Relaxed surfaces of ZrAuGa (P-6m2)

Miller indices refer to the conventional cell with roughly a = 4.2 Å, c = 6.8 Å. A slab's termination, or an adsorbate's site, needn't be the most stable one. Unless it was free, the lattice is the bulk crystal's, which may come from another functional.

A (0001) slab with H added as an adsorbate (Au12Ga12HZr12), relaxed in RPBE with the first 27 atoms held:
37
Lattice="0 7.6546 0 -6.6291 3.8273 0 0 0 27.1869" pbc="T T F"
Au -4.419 2.552 6.625
Au 0 2.552 6.625
Au -2.21 6.379 6.625
Ga -2.21 1.276 6.652
Ga -4.419 5.103 6.652
Ga 0 5.103 6.652
Zr 0 0 8.178
Zr -2.21 3.827 8.178
Zr -4.419 7.655 8.178
Ga -2.21 1.276 9.667
Ga -4.419 5.103 9.667
Ga 0 5.103 9.667
Au -4.419 2.552 10.151
Au 0 2.552 10.151
Au -2.21 6.379 10.151
Zr 0 0 11.613
Zr -2.21 3.827 11.613
Zr -4.419 7.655 11.613
Au -4.419 2.552 13.074
Au 0 2.552 13.074
Au -2.21 6.379 13.074
Ga -2.21 1.276 13.558
Ga -4.419 5.103 13.558
Ga 0 5.103 13.558
Zr 0 0 15.025
Zr -2.21 3.827 15.025
Zr -4.419 7.655 15.025
Ga -2.224 1.284 16.45
Ga -4.405 5.111 16.45
Ga 0 5.087 16.45
Au 0 2.506 17.26
Au -4.459 2.574 17.26
Au -2.17 6.402 17.261
Zr -2.21 3.827 18.101
Zr -4.42 7.655 18.101
Zr 0 0 18.343
H -0.001 7.654 20.252

A (0001) slab with H added as an adsorbate (Au12Ga12HZr12), relaxed in RPBE with the first 27 atoms held:
37
Lattice="0 7.6546 0 -6.6291 3.8273 0 0 0 27.1869" pbc="T T F"
Au -4.419 2.552 6.625
Au 0 2.552 6.625
Au -2.21 6.379 6.625
Ga -2.21 1.276 6.652
Ga -4.419 5.103 6.652
Ga 0 5.103 6.652
Zr 0 0 8.178
Zr -2.21 3.827 8.178
Zr -4.419 7.655 8.178
Ga -2.21 1.276 9.667
Ga -4.419 5.103 9.667
Ga 0 5.103 9.667
Au -4.419 2.552 10.151
Au 0 2.552 10.151
Au -2.21 6.379 10.151
Zr 0 0 11.613
Zr -2.21 3.827 11.613
Zr -4.419 7.655 11.613
Au -4.419 2.552 13.074
Au 0 2.552 13.074
Au -2.21 6.379 13.074
Ga -2.21 1.276 13.558
Ga -4.419 5.103 13.558
Ga 0 5.103 13.558
Zr 0 0 15.025
Zr -2.21 3.827 15.025
Zr -4.419 7.655 15.025
Ga -4.419 5.103 16.362
Ga -2.21 1.276 16.455
Ga 0 5.103 16.455
Au -0.191 2.662 17.213
Au -2.019 6.489 17.213
Au -4.419 9.986 17.213
Zr -6.314 4.009 18.206
Zr -2.524 4.009 18.206
Zr -4.419 7.291 18.206
H -4.419 5.103 19.093
